Relaxed structures from a DFT study of the reaction SnH4(g) → SnH3* + H* (dissociative adsorption) at two bonded surface atoms (bare Ge and bare Ge) on otherwise H-covered Ge(110)

They can include metastable forms and reference structures, such as a clean host or a free molecule. Learned potentials proposed many of the starting structures, and made any amorphous part.

A slab (Ge60H26Sn), relaxed in r2SCAN+rVV10 with the first 24 atoms held:
87
Lattice="12.0007 0 0 0 11.3144 0 0 0 25" pbc="T T F"
H 0 0.889 6
H 4 0.889 6
H 8.001 0.889 6
H 2 3.354 6
H 6 3.354 6
H 10.001 3.354 6
H 0 6.546 6
H 4 6.546 6
H 8.001 6.546 6
H 2 9.011 6
H 6 9.011 6
H 10.001 9.011 6
Ge 0 0 7.257
Ge 4 0 7.257
Ge 8.001 0 7.257
Ge 2 4.243 7.257
Ge 6 4.243 7.257
Ge 10.001 4.243 7.257
Ge 0 5.657 7.257
Ge 4 5.657 7.257
Ge 8.001 5.657 7.257
Ge 2 9.9 7.257
Ge 6 9.9 7.257
Ge 10.001 9.9 7.257
Ge 4.006 1.414 9.235
Ge 7.995 1.412 9.24
Ge 11.998 1.414 9.236
Ge 2 2.819 9.226
Ge 6.001 2.833 9.239
Ge 9.998 2.826 9.237
Ge 0.001 7.078 9.232
Ge 4.002 7.071 9.244
Ge 8.001 7.073 9.237
Ge 2.004 8.485 9.237
Ge 6.001 8.483 9.235
Ge 10 8.487 9.237
Ge 7.991 0 11.238
Ge 5.997 4.247 11.23
Ge 2.01 4.263 11.196
Ge 9.998 4.25 11.222
Ge -0.001 5.665 11.224
Ge 7.996 5.664 11.231
Ge 2.008 9.896 11.232
Ge 5.997 9.878 11.24
Ge 9.998 9.906 11.228
Ge 0.007 11.312 11.227
Ge 4.009 11.308 11.222
Ge 4.007 5.678 11.258
Ge 4.033 1.418 13.205
Ge 7.987 1.43 13.224
Ge 11.995 1.427 13.214
Ge 2.02 2.809 13.174
Ge 9.996 2.832 13.21
Ge 6.003 2.871 13.245
Ge 0.002 7.102 13.205
Ge 7.995 7.062 13.237
Ge 2.027 8.482 13.227
Ge 5.974 8.451 13.234
Ge 9.984 8.49 13.218
Ge 3.978 6.995 13.333
Ge 2.187 4.524 14.911
Ge 5.907 4.326 15.206
Ge 10.004 4.256 15.18
Ge 0.015 5.632 15.161
Ge 7.984 5.619 15.201
Ge 2.004 9.927 15.195
Ge 6.005 9.906 15.189
Ge 9.994 9.924 15.187
Ge 4.013 11.302 15.177
Ge 7.995 11.308 15.19
Ge 11.998 11.304 15.178
Ge 4.061 5.953 15.64
H 2.053 3.154 16.225
H 4.035 0.896 16.427
H 11.972 0.895 16.433
H 6.025 3.368 16.419
H 10.041 3.355 16.433
H 0.072 6.516 16.424
H 8.035 6.535 16.442
H 10.011 9.036 16.447
H 7.993 0.877 16.454
H 1.999 9.049 16.461
H 6 9.039 16.462
Sn 1.832 2.975 17.983
H 2.032 1.321 18.326
H 0.259 3.542 18.302
H 3.044 3.957 18.665

A slab (Ge60H26Sn), relaxed in r2SCAN+rVV10 with the first 24 atoms held:
87
Lattice="12.0007 0 0 0 11.3144 0 0 0 25" pbc="T T F"
H 0 0.889 6
H 4 0.889 6
H 8.001 0.889 6
H 2 3.354 6
H 6 3.354 6
H 10.001 3.354 6
H 0 6.546 6
H 4 6.546 6
H 8.001 6.546 6
H 2 9.011 6
H 6 9.011 6
H 10.001 9.011 6
Ge 0 0 7.257
Ge 4 0 7.257
Ge 8.001 0 7.257
Ge 2 4.243 7.257
Ge 6 4.243 7.257
Ge 10.001 4.243 7.257
Ge 0 5.657 7.257
Ge 4 5.657 7.257
Ge 8.001 5.657 7.257
Ge 2 9.9 7.257
Ge 6 9.9 7.257
Ge 10.001 9.9 7.257
Ge 4.005 1.414 9.236
Ge 7.994 1.413 9.239
Ge 11.998 1.414 9.237
Ge 2 2.819 9.229
Ge 6 2.831 9.237
Ge 9.997 2.825 9.236
Ge 0.001 7.077 9.232
Ge 4.002 7.07 9.245
Ge 8 7.072 9.238
Ge 2.004 8.484 9.235
Ge 6 8.483 9.236
Ge 9.999 8.487 9.237
Ge 7.99 0 11.236
Ge 5.997 4.24 11.23
Ge 9.997 4.245 11.224
Ge 2.01 4.257 11.207
Ge 7.995 5.659 11.231
Ge 11.999 5.658 11.22
Ge 2.009 9.895 11.229
Ge 5.997 9.879 11.241
Ge 9.996 9.908 11.226
Ge 0.007 11.312 11.229
Ge 4.008 11.308 11.224
Ge 4.008 5.671 11.256
Ge 4.031 1.412 13.213
Ge 7.988 1.425 13.226
Ge 11.995 1.418 13.223
Ge 2.018 2.803 13.193
Ge 9.998 2.827 13.214
Ge 6.002 2.864 13.246
Ge 7.993 7.059 13.235
Ge 11.999 7.104 13.189
Ge 5.971 8.45 13.234
Ge 2.028 8.472 13.214
Ge 9.98 8.489 13.212
Ge 3.98 6.988 13.327
Ge 2.18 4.533 14.921
Ge 0.01 5.65 15.149
Ge 5.908 4.321 15.204
Ge 10.01 4.258 15.182
Ge 7.984 5.614 15.2
Ge 2.004 9.904 15.184
Ge 6.003 9.902 15.194
Ge 9.994 9.913 15.185
Ge 0.003 11.286 15.183
Ge 4.004 11.291 15.183
Ge 7.997 11.299 15.19
Ge 4.065 5.954 15.632
H 1.958 3.235 16.294
H 4 0.878 16.437
H 11.997 0.863 16.445
H 6.021 3.366 16.42
H 10.061 3.367 16.441
H 0.061 6.542 16.407
H 8.03 6.532 16.44
H 2.002 9.02 16.445
H 10.005 9.019 16.441
H 8.008 0.87 16.452
H 6.001 9.03 16.463
Sn 1.823 3.305 18.073
H 0.319 2.613 18.47
H 1.922 4.954 18.479
H 3.145 2.401 18.645
